Relaxed crystal structures

La8Ga7SbO24 (P-1), relaxed in HSE06:
{"group": "P-1", "cell": {"a": 7.911, "b": 7.911, "c": 9.648, "alpha": 113.87, "beta": 113.78, "gamma": 90.55}, "sites": [["La", "2i", 0.1308, 0.6044, 0.7437], ["La", "2i", 0.1405, 0.0979, 0.7416], ["La", "2i", 0.3457, 0.3842, 0.2507], ["La", "2i", 0.3589, 0.9049, 0.2545], ["Ga", "1a", 0, 0, 0], ["Ga", "1c", 0, 0.5, 0], ["Ga", "1d", 0.5, 0, 0], ["Ga", "2i", 0.249, 0.2502, 0.4973], ["Ga", "2i", 0.2522, 0.7493, 0.499], ["Sb", "1e", 0.5, 0.5, 0], ["O", "2i", 0.0189, 0.2367, 0.5382], ["O", "2i", 0.0256, 0.7335, 0.9613], ["O", "2i", 0.0967, 0.0847, 0.2519], ["O", "2i", 0.1835, 0.6552, 0.2535], ["O", "2i", 0.1938, 0.4787, 0.4513], ["O", "2i", 0.204, 0.4285, 0.9476], ["O", "2i", 0.2637, 0.0615, 0.037], ["O", "2i", 0.3006, 0.0192, 0.5387], ["O", "2i", 0.3244, 0.8382, 0.7456], ["O", "2i", 0.3977, 0.4231, 0.7296], ["O", "2i", 0.4758, 0.2561, 0.4514], ["O", "2i", 0.487, 0.7953, 0.0515]]}

La8Ga7SbO24 (P-1), no spin, relaxed in HSE06:
{"group": "P-1", "cell": {"a": 7.911, "b": 7.912, "c": 9.648, "alpha": 113.87, "beta": 113.78, "gamma": 90.56}, "sites": [["La", "2i", 0.1309, 0.6044, 0.7437], ["La", "2i", 0.1406, 0.0979, 0.7416], ["La", "2i", 0.3456, 0.3843, 0.2507], ["La", "2i", 0.3588, 0.905, 0.2545], ["Ga", "1a", 0, 0, 0], ["Ga", "1c", 0, 0.5, 0], ["Ga", "1d", 0.5, 0, 0], ["Ga", "2i", 0.249, 0.2502, 0.4973], ["Ga", "2i", 0.2522, 0.7494, 0.4989], ["Sb", "1e", 0.5, 0.5, 0], ["O", "2i", 0.0189, 0.2365, 0.5382], ["O", "2i", 0.0256, 0.7335, 0.9613], ["O", "2i", 0.0968, 0.0847, 0.2519], ["O", "2i", 0.1835, 0.6552, 0.2535], ["O", "2i", 0.1936, 0.4787, 0.4513], ["O", "2i", 0.204, 0.4286, 0.9476], ["O", "2i", 0.2637, 0.0615, 0.037], ["O", "2i", 0.3007, 0.0192, 0.5387], ["O", "2i", 0.3244, 0.8384, 0.7456], ["O", "2i", 0.3976, 0.4231, 0.7296], ["O", "2i", 0.4758, 0.2563, 0.4515], ["O", "2i", 0.4868, 0.7952, 0.0514]]}

La8MgGa7O24 (P-1), relaxed in HSE06:
{"group": "P-1", "cell": {"a": 7.785, "b": 7.793, "c": 9.539, "alpha": 113.73, "beta": 113.67, "gamma": 90.74}, "sites": [["La", "2i", 0.1322, 0.1392, 0.7492], ["La", "2i", 0.1367, 0.6368, 0.749], ["La", "2i", 0.3591, 0.867, 0.2514], ["La", "2i", 0.3639, 0.3574, 0.2515], ["Mg", "1a", 0, 0, 0], ["Ga", "1c", 0, 0.5, 0], ["Ga", "1d", 0.5, 0, 0], ["Ga", "1e", 0.5, 0.5, 0], ["Ga", "2i", 0.2502, 0.2515, 0.5016], ["Ga", "2i", 0.2497, 0.7497, 0.5], ["O", "2i", 0.0004, 0.2381, 0.9596], ["O", "2i", 0.0211, 0.2997, 0.5427], ["O", "2i", 0.0988, 0.1709, 0.2578], ["O", "2i", 0.1682, 0.592, 0.2517], ["O", "2i", 0.2022, 0.9797, 0.4614], ["O", "2i", 0.2324, 0.5036, 0.9596], ["O", "2i", 0.2768, 0.9968, 0.0408], ["O", "2i", 0.2997, 0.5225, 0.543], ["O", "2i", 0.3284, 0.9053, 0.7484], ["O", "2i", 0.4066, 0.3305, 0.7505], ["O", "2i", 0.4814, 0.2021, 0.4621], ["O", "2i", 0.4956, 0.2704, 0.0405]]}

La8MgGa7O24 (P-1), relaxed in PBEsol:
{"group": "P-1", "cell": {"a": 7.79, "b": 7.797, "c": 9.517, "alpha": 114.05, "beta": 113.96, "gamma": 90.25}, "sites": [["La", "2i", 0.1343, 0.1433, 0.7521], ["La", "2i", 0.14, 0.6386, 0.7514], ["La", "2i", 0.3551, 0.8652, 0.2481], ["La", "2i", 0.3628, 0.3544, 0.2491], ["Mg", "1a", 0, 0, 0], ["Ga", "1c", 0, 0.5, 0], ["Ga", "1d", 0.5, 0, 0], ["Ga", "1e", 0.5, 0.5, 0], ["Ga", "2i", 0.2497, 0.7499, 0.5], ["Ga", "2i", 0.2505, 0.2514, 0.502], ["O", "2i", 0.0072, 0.2374, 0.9598], ["O", "2i", 0.0222, 0.3004, 0.5446], ["O", "2i", 0.099, 0.1716, 0.2575], ["O", "2i", 0.1694, 0.5917, 0.2518], ["O", "2i", 0.2012, 0.9782, 0.4586], ["O", "2i", 0.2324, 0.5111, 0.96], ["O", "2i", 0.2766, 0.9907, 0.0404], ["O", "2i", 0.3001, 0.5237, 0.5451], ["O", "2i", 0.3269, 0.9052, 0.7482], ["O", "2i", 0.4063, 0.3283, 0.7497], ["O", "2i", 0.4802, 0.2015, 0.4598], ["O", "2i", 0.4886, 0.2713, 0.0403]]}

La8CuGa7O24 (P-1), relaxed in HSE06:
{"group": "P-1", "cell": {"a": 7.79, "b": 7.791, "c": 9.516, "alpha": 114.1, "beta": 114.09, "gamma": 90.05}, "sites": [["La", "2i", 0.1062, 0.615, 0.7506], ["La", "2i", 0.1129, 0.106, 0.7513], ["La", "2i", 0.3855, 0.3907, 0.2499], ["La", "2i", 0.3909, 0.8859, 0.2493], ["Cu", "1a", 0, 0, 0], ["Ga", "1c", 0, 0.5, 0], ["Ga", "1d", 0.5, 0, 0], ["Ga", "1e", 0.5, 0.5, 0], ["Ga", "2i", 0.2499, 0.7504, 0.5], ["Ga", "2i", 0.2506, 0.2516, 0.5023], ["O", "2i", 0.0189, 0.7398, 0.5388], ["O", "2i", 0.0497, 0.27, 0.0397], ["O", "2i", 0.0832, 0.6551, 0.2496], ["O", "2i", 0.1554, 0.0822, 0.2503], ["O", "2i", 0.2297, 0.9501, 0.9602], ["O", "2i", 0.2397, 0.0193, 0.5388], ["O", "2i", 0.2599, 0.4813, 0.4612], ["O", "2i", 0.2692, 0.5478, 0.0386], ["O", "2i", 0.3457, 0.4192, 0.7507], ["O", "2i", 0.4172, 0.846, 0.7504], ["O", "2i", 0.4517, 0.2298, 0.961], ["O", "2i", 0.4815, 0.7602, 0.4617]]}

La8InGa7O24 (P-1), relaxed in HSE06:
{"group": "P-1", "cell": {"a": 7.854, "b": 7.854, "c": 9.596, "alpha": 113.94, "beta": 113.93, "gamma": 90.35}, "sites": [["La", "2i", 0.1388, 0.5992, 0.7471], ["La", "2i", 0.1496, 0.1152, 0.7493], ["La", "2i", 0.3596, 0.3953, 0.255], ["La", "2i", 0.3673, 0.8934, 0.2536], ["In", "1a", 0, 0, 0], ["Ga", "1c", 0, 0.5, 0], ["Ga", "1d", 0.5, 0, 0], ["Ga", "1e", 0.5, 0.5, 0], ["Ga", "2i", 0.2489, 0.7504, 0.5007], ["Ga", "2i", 0.25, 0.2488, 0.5004], ["O", "2i", 0.0136, 0.7143, 0.9531], ["O", "2i", 0.0223, 0.2425, 0.5439], ["O", "2i", 0.0996, 0.0775, 0.2622], ["O", "2i", 0.1711, 0.6584, 0.2522], ["O", "2i", 0.2011, 0.4806, 0.4615], ["O", "2i", 0.2339, 0.4431, 0.9627], ["O", "2i", 0.286, 0.0635, 0.0478], ["O", "2i", 0.3026, 0.0204, 0.5446], ["O", "2i", 0.3235, 0.8451, 0.7483], ["O", "2i", 0.4037, 0.415, 0.749], ["O", "2i", 0.48, 0.7675, 0.0379], ["O", "2i", 0.4811, 0.2614, 0.4619]]}

La8Ga7MoO24 (P-1), relaxed in HSE06:
{"group": "P-1", "cell": {"a": 7.845, "b": 7.846, "c": 9.564, "alpha": 113.99, "beta": 114.01, "gamma": 90.35}, "sites": [["La", "2i", 0.1357, 0.6051, 0.7482], ["La", "2i", 0.1434, 0.1067, 0.7466], ["La", "2i", 0.3518, 0.3861, 0.2499], ["La", "2i", 0.3612, 0.8993, 0.252], ["Ga", "1a", 0, 0, 0], ["Ga", "1c", 0, 0.5, 0], ["Ga", "1d", 0.5, 0, 0], ["Ga", "2i", 0.2491, 0.2505, 0.4985], ["Ga", "2i", 0.2509, 0.7493, 0.4994], ["Mo", "1e", 0.5, 0.5, 0], ["O", "2i", 0.0189, 0.2369, 0.5383], ["O", "2i", 0.0186, 0.7318, 0.9621], ["O", "2i", 0.096, 0.0829, 0.2504], ["O", "2i", 0.1749, 0.6542, 0.2508], ["O", "2i", 0.1962, 0.4795, 0.4564], ["O", "2i", 0.2185, 0.4386, 0.9542], ["O", "2i", 0.2674, 0.0554, 0.0375], ["O", "2i", 0.3009, 0.0194, 0.5388], ["O", "2i", 0.3303, 0.8422, 0.7487], ["O", "2i", 0.4005, 0.4216, 0.7405], ["O", "2i", 0.4783, 0.2603, 0.4575], ["O", "2i", 0.4869, 0.7813, 0.0453]]}

La8Ga7RhO24 (P-1), relaxed in HSE06:
{"group": "P-1", "cell": {"a": 7.803, "b": 7.803, "c": 9.535, "alpha": 65.99, "beta": 65.93, "gamma": 89.93}, "sites": [["La", "2i", 0.1064, 0.6156, 0.2494], ["La", "2i", 0.1117, 0.1068, 0.2519], ["La", "2i", 0.387, 0.3951, 0.7509], ["La", "2i", 0.3951, 0.8891, 0.7484], ["Ga", "1a", 0, 0, 0], ["Ga", "1c", 0, 0.5, 0], ["Ga", "1d", 0.5, 0, 0], ["Ga", "2i", 0.2495, 0.2489, 0.5024], ["Ga", "2i", 0.2495, 0.7487, 0.5002], ["Rh", "1e", 0.5, 0.5, 0], ["O", "2i", 0.0189, 0.7419, 0.4609], ["O", "2i", 0.0523, 0.269, 0.9626], ["O", "2i", 0.0807, 0.6529, 0.7505], ["O", "2i", 0.1536, 0.0826, 0.7506], ["O", "2i", 0.2314, 0.9487, 0.0371], ["O", "2i", 0.2414, 0.0183, 0.462], ["O", "2i", 0.2586, 0.4797, 0.5407], ["O", "2i", 0.2682, 0.5585, 0.9557], ["O", "2i", 0.3406, 0.4201, 0.2545], ["O", "2i", 0.416, 0.8427, 0.2498], ["O", "2i", 0.443, 0.2237, 0.0451], ["O", "2i", 0.481, 0.7595, 0.5382]]}

La8Ga7VO24 (P-1), relaxed in HSE06:
{"group": "P-1", "cell": {"a": 7.791, "b": 7.794, "c": 9.541, "alpha": 114.09, "beta": 113.98, "gamma": 90.13}, "sites": [["La", "2i", 0.1057, 0.636, 0.7489], ["La", "2i", 0.1132, 0.1426, 0.7494], ["La", "2i", 0.3863, 0.3571, 0.2502], ["La", "2i", 0.3932, 0.8642, 0.25], ["Ga", "1a", 0, 0, 0], ["Ga", "1c", 0, 0.5, 0], ["Ga", "1d", 0.5, 0, 0], ["Ga", "2i", 0.2502, 0.2498, 0.4996], ["Ga", "2i", 0.2503, 0.75, 0.5], ["V", "1e", 0.5, 0.5, 0], ["O", "2i", 0.0185, 0.2984, 0.5382], ["O", "2i", 0.05, 0.2689, 0.0386], ["O", "2i", 0.083, 0.0951, 0.25], ["O", "2i", 0.156, 0.6674, 0.2501], ["O", "2i", 0.228, 0.509, 0.9594], ["O", "2i", 0.2396, 0.0195, 0.5384], ["O", "2i", 0.2594, 0.4799, 0.4604], ["O", "2i", 0.2693, 0.9885, 0.0383], ["O", "2i", 0.3451, 0.8323, 0.7499], ["O", "2i", 0.4158, 0.4042, 0.7469], ["O", "2i", 0.4513, 0.2295, 0.9615], ["O", "2i", 0.4807, 0.2006, 0.4601]]}

La8Ga7CrO24 (P-1), relaxed in HSE06:
{"group": "P-1", "cell": {"a": 7.793, "b": 7.793, "c": 9.524, "alpha": 114.13, "beta": 114.12, "gamma": 90.05}, "sites": [["La", "2i", 0.1078, 0.1143, 0.7501], ["La", "2i", 0.1143, 0.6076, 0.7503], ["La", "2i", 0.3861, 0.8918, 0.2499], ["La", "2i", 0.3925, 0.3861, 0.2498], ["Ga", "1a", 0, 0, 0], ["Ga", "1c", 0, 0.5, 0], ["Ga", "1d", 0.5, 0, 0], ["Ga", "2i", 0.2499, 0.2499, 0.4998], ["Ga", "2i", 0.2501, 0.7501, 0.5], ["Cr", "1e", 0.5, 0.5, 0], ["O", "2i", 0.0191, 0.2404, 0.5392], ["O", "2i", 0.0482, 0.7696, 0.0387], ["O", "2i", 0.0821, 0.1547, 0.2499], ["O", "2i", 0.1552, 0.5827, 0.2499], ["O", "2i", 0.2302, 0.4514, 0.9607], ["O", "2i", 0.2403, 0.5191, 0.539], ["O", "2i", 0.26, 0.9812, 0.4612], ["O", "2i", 0.2699, 0.0484, 0.0389], ["O", "2i", 0.3452, 0.9179, 0.7501], ["O", "2i", 0.418, 0.3453, 0.75], ["O", "2i", 0.4511, 0.73, 0.9609], ["O", "2i", 0.4809, 0.2598, 0.461]]}

La8Ga7AlO24 (P-1), relaxed in HSE06:
{"group": "P-1", "cell": {"a": 7.76, "b": 7.761, "c": 9.485, "alpha": 114.01, "beta": 114.03, "gamma": 90.12}, "sites": [["La", "2i", 0.1348, 0.1409, 0.7509], ["La", "2i", 0.1416, 0.633, 0.7523], ["La", "2i", 0.3622, 0.8647, 0.2498], ["La", "2i", 0.3665, 0.3606, 0.2483], ["Ga", "1a", 0, 0, 0], ["Ga", "1c", 0, 0.5, 0], ["Ga", "1d", 0.5, 0, 0], ["Ga", "2i", 0.2497, 0.7498, 0.5002], ["Ga", "2i", 0.2505, 0.251, 0.501], ["Al", "1e", 0.5, 0.5, 0], ["O", "2i", 0.0018, 0.2313, 0.9609], ["O", "2i", 0.0201, 0.2973, 0.539], ["O", "2i", 0.0944, 0.1669, 0.25], ["O", "2i", 0.1634, 0.5939, 0.2495], ["O", "2i", 0.2042, 0.9821, 0.4642], ["O", "2i", 0.2386, 0.5034, 0.9654], ["O", "2i", 0.27, 0.9978, 0.0392], ["O", "2i", 0.2978, 0.5199, 0.5391], ["O", "2i", 0.3345, 0.9043, 0.7506], ["O", "2i", 0.4065, 0.3406, 0.7558], ["O", "2i", 0.4816, 0.2034, 0.4639], ["O", "2i", 0.4958, 0.2725, 0.0349]]}
